Relaxed structures from a DFT study of interstitial O near the interface of amorphous HfO2 on amorphous InGaZn4O7

They can include metastable forms and reference structures, such as a clean host or a free molecule. Learned potentials proposed many of the starting structures, and made any amorphous part.

A periodic cell (Ga22Hf80In22O315Zn88, charge -2), relaxed in HSE06:
527
Lattice="11 11 0 -11 11 0 0 0 26.5684" pbc="T T T"
O -6.606 8.587 0.122
O 4.392 8.589 0.096
O -0.041 7.101 0.537
O -0.07 18.1 0.547
O 2.938 6.473 0.629
O 2.939 17.459 0.653
In 1.485 2.505 0.821
In 1.467 13.509 0.834
O -4.232 8.94 0.919
O 6.759 8.943 0.909
O -1.284 9.476 0.894
O -1.294 20.485 0.881
Zn 0.147 10.78 1.035
Zn 0.151 21.775 1.039
Zn -3.654 7.075 1.101
Zn -3.664 18.082 1.08
O -4.841 5.526 1.324
O -4.835 16.525 1.301
O 1.286 4.462 1.425
Zn -8.142 8.352 1.429
Zn 2.859 8.355 1.407
O 1.864 9.955 1.435
Zn -5.079 12.754 1.406
Zn 5.895 12.765 1.41
O -9.144 9.948 1.474
O -5.834 10.945 1.514
O 5.155 10.952 1.488
O 1.274 15.466 1.458
In -3.016 10.473 1.578
In 7.966 10.485 1.556
Zn 4.421 6.034 1.94
O -0.131 1.575 2.001
O -0.131 12.571 2.017
Zn 4.415 17.024 1.975
Zn -7.676 11.042 2.146
Zn 3.314 11.058 2.129
Zn -0.837 7.897 2.172
Zn -0.842 18.91 2.176
O -3.166 12.396 2.289
O 7.821 12.411 2.262
O -8.362 12.847 2.434
Zn -5.468 9.121 2.505
Zn 5.51 9.137 2.488
O 2.624 12.862 2.457
O -5.563 14.177 2.592
O 5.406 14.186 2.601
Ga -1.7 2.343 2.745
O -2.119 4.102 2.683
Zn -4.096 4.345 2.709
O -2.102 15.097 2.685
Zn -4.083 15.355 2.689
O -2.572 7.222 2.778
Ga -1.694 13.336 2.767
O -2.579 18.216 2.771
O -6.788 7.796 2.883
O 4.202 7.796 2.865
Zn 1.49 5.161 3.166
Zn 1.474 16.163 3.199
O 3.476 5.378 3.546
O 0.118 6.489 3.641
O -3.962 9.933 3.58
O 7.027 9.941 3.567
O 3.455 16.401 3.608
Zn 0.99 1.81 3.687
Zn 0.986 12.836 3.707
In -7.251 14.187 3.699
In 3.735 14.192 3.732
O 0.109 17.491 3.668
O -0.745 9.159 3.925
O -0.765 20.153 3.928
O -7.036 10.569 4.013
O 3.97 10.59 3.994
In -1.973 5.691 4.116
In -1.963 16.683 4.118
O 1.725 3.494 4.374
Zn 8.183 8.636 4.389
Zn -5.236 11.19 4.412
Zn 5.765 11.198 4.421
O 1.724 14.518 4.426
O -1.061 1.858 4.482
Zn -2.778 8.682 4.453
O -1.037 12.862 4.506
O -3.924 4.864 4.63
Ga 3.573 6.999 4.598
O 2.179 8.372 4.581
O -3.91 15.863 4.612
Ga 3.596 18.026 4.619
O 2.168 19.342 4.59
Zn 10.099 10.929 4.724
Ga 0.404 7.934 4.757
Zn -0.856 10.926 4.754
Ga 0.383 18.939 4.786
O -5.987 13.05 5.027
O -9.744 11.285 5.076
O 1.274 11.314 5.099
O 5.003 13.063 5.055
Ga -8.279 10.019 5.174
Ga 2.734 10.041 5.165
Zn -4.62 14.331 5.474
Zn 6.351 14.356 5.513
O -2.729 7.181 5.664
O -5.967 7.378 5.712
O 5.029 7.377 5.682
O -2.737 18.185 5.659
Zn 1.004 4.649 5.822
O -0.986 4.94 5.84
Zn 1.034 15.688 5.896
O -0.975 15.954 5.859
O 2.357 6.049 6.037
Zn -1.461 3.038 6.079
Zn -4.491 6.138 6.088
O -2.103 10.377 6.127
O 8.868 10.436 6.13
Zn -1.441 14.05 6.1
Zn -4.498 17.13 6.061
O 2.371 17.088 6.227
O -5.003 10.826 6.404
O 5.982 10.832 6.411
Ga 1.182 1.328 6.63
O 0.09 7.921 6.566
Ga 1.18 12.368 6.646
O 0.064 18.935 6.591
O -3.232 13.397 6.714
Zn -5.697 8.947 6.841
Zn 5.296 8.948 6.802
Zn -6.321 12.313 6.773
Zn 4.665 12.317 6.798
O 7.75 13.412 6.755
O -5.664 15.472 6.838
O 0.448 2.971 6.873
O -7.737 9.485 6.895
O 3.282 9.547 6.89
Ga -3.318 11.488 6.939
O 0.467 14.016 6.92
O 5.334 15.497 6.898
Ga 7.649 11.504 6.982
Zn 3.665 5.296 7.311
In -1.565 6.579 7.322
In -1.568 17.563 7.321
Zn -0.781 9.57 7.423
O -8.149 12.106 7.37
O 2.837 12.16 7.418
Zn -0.854 20.571 7.356
Zn 1.923 7.704 7.483
Zn 3.699 16.33 7.478
Zn 2.004 18.69 7.554
O 0.104 0.291 7.702
O 0.058 11.357 7.694
O -3.412 5.556 7.979
O -3.429 16.572 7.97
O -4.733 8.358 8.445
In -4.486 14.713 8.436
O 3.365 6.849 8.517
O 6.165 8.352 8.497
Ga -8.329 10.47 8.492
Ga 2.651 10.515 8.5
O -5.767 13.026 8.514
O 5.223 13.05 8.528
In 6.556 14.695 8.451
Zn 0.61 3.886 8.659
O -0.363 5.554 8.692
Zn 0.623 14.901 8.722
O -0.341 16.584 8.719
O -1.69 19.411 8.734
O 2.572 4.139 8.806
O -1.608 8.381 8.756
O 1.404 9.176 8.801
O -3.301 11.268 8.751
O 7.644 11.252 8.792
O 3.494 17.9 8.771
O 2.584 15.17 8.94
O 1.453 20.113 8.865
Zn -7.682 13.385 9.2
Zn 3.3 13.378 9.255
Ga 0.251 0.944 9.426
Zn 4.405 8.316 9.444
Ga 0.233 11.95 9.436
In -4.275 6.525 9.611
O -6.813 10.276 9.638
O 4.164 10.286 9.644
Zn -5.233 11.51 9.595
Zn 5.713 11.558 9.649
In -4.273 17.509 9.631
Zn -6.439 8.34 9.708
O -0.312 2.612 9.791
In -3.247 9.362 9.831
O -8.946 11.824 9.802
O -0.359 13.612 9.809
In 7.659 9.364 9.902
O 2.025 11.822 9.852
O -5.696 15.968 9.987
O 5.35 15.957 10.066
In -0.142 19.949 10.231
In 3.199 5.603 10.264
Ga -0.719 5.964 10.425
In 0.02 8.981 10.387
O -0.873 10.893 10.388
O 10.106 10.917 10.361
Zn -2.752 12.431 10.414
O 7.356 14.142 10.415
O -3.662 14.19 10.399
In 3.29 16.584 10.433
Zn 8.231 12.358 10.473
Ga -0.702 16.94 10.464
O -2.566 6.131 10.843
O -2.533 17.104 10.854
O 0.599 7.103 10.966
O -4.744 8.079 10.957
O -6.955 13.189 11.049
O 0.546 18.165 11.003
O 3.775 7.488 11.074
O 6.458 7.961 11.084
O -4.044 11.036 11.1
O 4.083 13.102 11.07
O 6.863 11.013 11.151
Zn 5.561 14.385 11.378
Zn -5.464 14.462 11.37
O -1.98 8.883 11.504
O -1.964 19.915 11.518
Zn -2.561 4.302 11.625
O -7.265 7.388 11.554
In 3.381 10.933 11.618
In -7.674 11.113 11.558
Zn -2.542 15.296 11.643
Zn -0.229 2.664 11.747
O -0.561 4.594 11.682
O -0.498 15.58 11.711
Zn -0.221 13.642 11.771
O 2.403 4.799 12.038
O 1.614 9.805 11.966
O -9.408 9.978 11.979
Zn 2.013 19.108 12.083
Zn 2.185 7.904 12.218
Zn -1.602 10.681 12.229
O 2.453 15.723 12.16
Zn 9.537 10.664 12.257
O 9.108 12.623 12.295
O -1.929 12.674 12.285
Zn 2.749 2.857 12.391
Zn 2.777 13.689 12.418
Zn -2.786 7.424 12.483
Ga 5.079 7.873 12.478
Zn -2.82 18.444 12.493
Ga -5.846 8.07 12.596
O -6.268 9.881 12.612
O 4.739 9.684 12.764
Zn -4.6 10.874 12.945
O 1.048 1.964 12.968
Zn 0.603 5.475 13.01
Zn 6.394 10.752 13.019
O 1.049 12.874 12.969
Zn 0.602 16.498 13.072
O 5.174 14.995 13.212
O -5.814 15.067 13.202
O -4.521 7.023 13.408
O -2.802 4.115 13.548
O 3.8 11.941 13.488
O -7.309 12.065 13.487
O 6.466 7.128 13.556
O 3.695 7.161 13.564
O -2.809 15.165 13.562
O 1.188 7.176 13.728
Zn 1.046 10.864 13.708
Zn -9.902 10.956 13.726
O 1.452 18.189 13.685
Zn 3.528 5.234 13.768
O 6.599 12.616 13.839
O -4.457 12.675 13.812
Zn 3.516 15.971 13.815
O -1.464 17.688 13.826
O -1.608 6.708 13.887
O -0.833 10.052 13.877
Ga -2.736 13.342 13.868
Ga 8.314 13.292 13.877
O -0.742 21.029 13.916
Zn -4.484 5.103 13.972
Zn -4.497 16.187 14.004
Zn -0.38 8.161 14.284
O -3.854 9.613 14.259
Zn -0.276 19.137 14.286
O 2.955 3.361 14.383
O 7.222 9.64 14.403
O 2.964 14.147 14.437
O -0.066 4.327 14.618
O -6.501 8.177 14.593
Zn -6.913 10.364 14.592
O -0.04 15.315 14.63
Hf 4.859 13.217 14.714
Hf -6.197 13.336 14.684
Zn 4.122 10.268 14.757
O -8.762 9.776 14.909
O 2.207 9.786 14.917
Hf 1.158 2.776 14.996
Hf 1.117 13.697 15
O -1.701 12.575 15.172
O 9.385 12.595 15.196
Hf -1.724 5.3 15.317
Hf 2.556 7.731 15.315
Hf -1.697 16.319 15.343
Hf -2.293 10.38 15.363
Hf 8.841 10.369 15.432
Hf 2.583 18.743 15.363
Hf -4.501 7.858 15.494
O 3.063 16.77 15.505
O -3.753 5.91 15.618
Hf 6.62 7.921 15.621
O 4.569 8.469 15.626
O -9.959 11.917 15.588
O 0.937 11.873 15.597
O -3.672 16.954 15.646
O 2.883 5.801 15.729
O -6.236 11.752 16.011
O 0.567 8.038 16.089
O -2.573 8.384 16.092
O 4.869 11.713 16.074
O -5.915 14.829 16.078
O 5.08 14.794 16.063
O 0.658 18.927 16.077
O -2.366 19.359 16.101
O -2.809 3.801 16.229
O -2.782 14.812 16.233
O -3.486 11.519 16.538
O -0.832 10.058 16.639
O 7.652 11.521 16.602
O -0.656 21.04 16.679
O 1.84 3.316 16.838
O 1.818 14.315 16.819
O -5.18 9.134 16.94
Hf 1.257 10.25 16.865
Hf -9.616 10.313 16.86
O -5.613 6.591 17.008
O -1.203 6.053 17.119
O 5.448 6.502 17.081
O -8.074 8.744 17.149
Hf -2.259 13.113 17.212
Hf 8.787 13.148 17.235
Hf 3.37 15.629 17.187
O -1.146 17.035 17.15
Hf 3.359 4.684 17.283
O 2.682 8.722 17.307
O 6.293 9.117 17.304
Hf -4.399 4.728 17.378
Hf -0.955 8.063 17.414
Hf -4.41 15.757 17.375
Hf -0.792 19.032 17.487
Hf -5.166 11.092 17.648
Hf 5.96 11.094 17.716
Hf 4.492 8.064 17.944
O -0.723 3.549 18.07
O -9.009 11.723 18.087
O 1.894 11.683 18.08
O -0.749 14.527 18.068
Hf -6.521 7.931 18.174
O -0.827 1.062 18.33
O -0.875 12.061 18.313
O -3.739 13.862 18.332
O 7.27 13.869 18.34
O 2.995 17.234 18.376
Hf 0.932 2.312 18.515
O 3.032 6.252 18.533
Hf 0.891 13.293 18.519
O 4.897 15.269 18.522
O 0.21 9.402 18.649
O -6.066 15.253 18.568
O 0.498 20.343 18.614
O -3.318 5.817 18.762
O 4.613 9.972 18.837
O -3.303 16.871 18.775
O -2.307 8.644 18.901
O -2.134 19.667 18.946
O -6.267 9.878 18.955
O -3.53 11.257 19.001
O 7.509 11.291 19.087
O 2.34 3.802 19.227
Hf -1.425 5.132 19.199
O -5.906 12.482 19.215
O 5.133 12.511 19.247
O 2.333 14.798 19.206
Hf -1.432 16.116 19.197
O 0.303 17.828 19.331
O 0.29 6.832 19.352
Hf -1.66 10.583 19.545
Hf 9.364 10.626 19.587
O -5.381 7.419 19.842
O 5.571 7.52 19.765
Hf 1.841 5.68 20.147
Hf -6.798 14.222 20.118
Hf 4.197 14.212 20.101
Hf 1.845 16.661 20.111
Hf 7.632 7.659 20.191
Hf -3.348 7.658 20.29
Hf 1.023 8.759 20.348
Hf -3.791 12.969 20.288
O -2.335 3.631 20.393
Hf 7.212 12.996 20.362
O -2.357 14.632 20.386
Hf 1.091 19.766 20.391
O 0.66 1.985 20.519
Hf 4.333 10.946 20.52
O 0.621 12.993 20.523
O -8.588 10.304 20.595
O 2.373 10.287 20.569
Hf -6.63 10.958 20.557
O -0.057 4.654 20.739
O -0.062 15.669 20.738
O 2.739 18.55 20.684
O -2.029 12.107 20.829
O -2.019 6.385 20.949
O 2.611 7.55 20.887
O 9 12.128 20.882
O -2.032 17.411 20.934
O -0.143 10.326 21.045
O -0.121 21.32 21.043
O -5.089 14.371 21.133
O 5.894 14.427 21.125
O 3.57 4.963 21.244
O -7.646 12.646 21.199
O 3.324 12.636 21.165
O 3.559 15.965 21.214
O -2.648 9.494 21.286
O 8.336 9.52 21.282
O -4.83 11.498 21.428
O 6.135 11.5 21.429
Hf -0.948 2.742 21.551
Hf 4.697 7.334 21.607
Hf -1.009 13.719 21.571
Hf -6.309 7.371 21.684
O 4.711 9.41 21.837
Hf 1.567 11.7 21.833
O -6.275 9.428 21.894
Hf -9.402 11.714 21.856
O -0.046 7.952 22.042
O 6.71 7.948 22.099
O -0.045 18.959 22.068
O -4.285 7.963 22.163
O 1.394 16.908 22.328
O 1.37 5.838 22.375
Hf -0.793 5.885 22.497
Hf -0.8 16.886 22.456
O 5.785 5.853 22.603
O -5.258 5.878 22.659
Hf -4.382 10.015 22.697
Hf 6.602 9.992 22.653
O -3.123 13.513 22.69
O 7.796 13.503 22.672
Hf -1.089 9.833 22.85
Hf -1.124 20.84 22.833
O -0.156 1.12 22.949
O 1.697 3.159 22.926
O -0.168 12.139 22.943
O -9.381 9.694 23.012
O 1.544 9.729 23.004
O 1.732 14.214 22.951
Hf -4.454 15.038 22.977
Hf 6.525 15.058 22.994
Hf 2.935 15.646 23.15
O -0.721 3.917 23.2
Hf 2.916 4.589 23.161
O -0.695 14.923 23.195
O 3.628 7.247 23.36
Hf 1.613 7.686 23.353
O -2.716 16.456 23.447
O 3.569 18.269 23.378
O -2.733 5.462 23.46
Hf 1.535 18.682 23.458
O -2.705 10.848 23.564
O 8.267 10.847 23.555
O -6.382 14.448 23.631
O 4.609 14.469 23.641
O -2.134 8.219 23.765
O -8.605 11.941 23.785
O 2.358 11.96 23.78
O -2.158 19.231 23.757
Hf -3.898 18.057 24.048
Hf -3.888 7.066 24.1
O -5.265 11.582 24.24
O 5.711 11.595 24.241
Hf 0.508 2.433 24.49
O 0.005 6.729 24.459
O -4.916 8.882 24.499
O 6.071 8.877 24.462
Hf 0.531 13.451 24.483
O -0.04 17.705 24.485
Hf -3.231 12.475 24.646
Hf 7.733 12.47 24.626
O -0.233 20.656 24.738
O -0.255 9.698 24.78
Hf 4.05 12.854 24.849
Zn -1.881 4.102 24.898
O 2.493 5.628 24.858
Hf -6.927 12.841 24.851
Zn -1.866 15.117 24.881
O 2.45 16.659 24.861
Hf -9.163 10.401 24.998
Hf 1.818 10.405 24.995
O -3.826 14.538 24.974
O 7.166 14.547 24.981
O -1.479 2.071 25.103
O -1.457 13.081 25.117
O 5.609 6.09 25.226
O 2.159 8.385 25.201
O -5.401 6.104 25.262
O 2.14 19.386 25.282
Hf 3.914 7.129 25.441
O 2.385 2.886 25.549
Hf -7.101 7.132 25.473
Hf -1.125 8.077 25.625
O 2.385 13.897 25.576
Hf -1.16 19.078 25.628
O -0.023 4.094 25.715
O 3.654 10.998 25.746
O -0.019 15.093 25.733
O -7.332 10.991 25.764
O -2.8 6.999 25.909
O -2.824 17.995 25.885
O 0.817 0.865 26.04
Hf 5.552 10.158 26.031
O 0.82 11.879 26.049
Hf -5.435 10.155 26.063
Zn -5.102 15.377 26.249
O -3.718 11.363 26.32
O 7.274 11.352 26.296
Zn 5.89 15.378 26.268
Hf 1.091 5.635 26.362
O -5.915 13.584 26.384
O 5.078 13.59 26.382
Hf 1.073 16.633 26.391
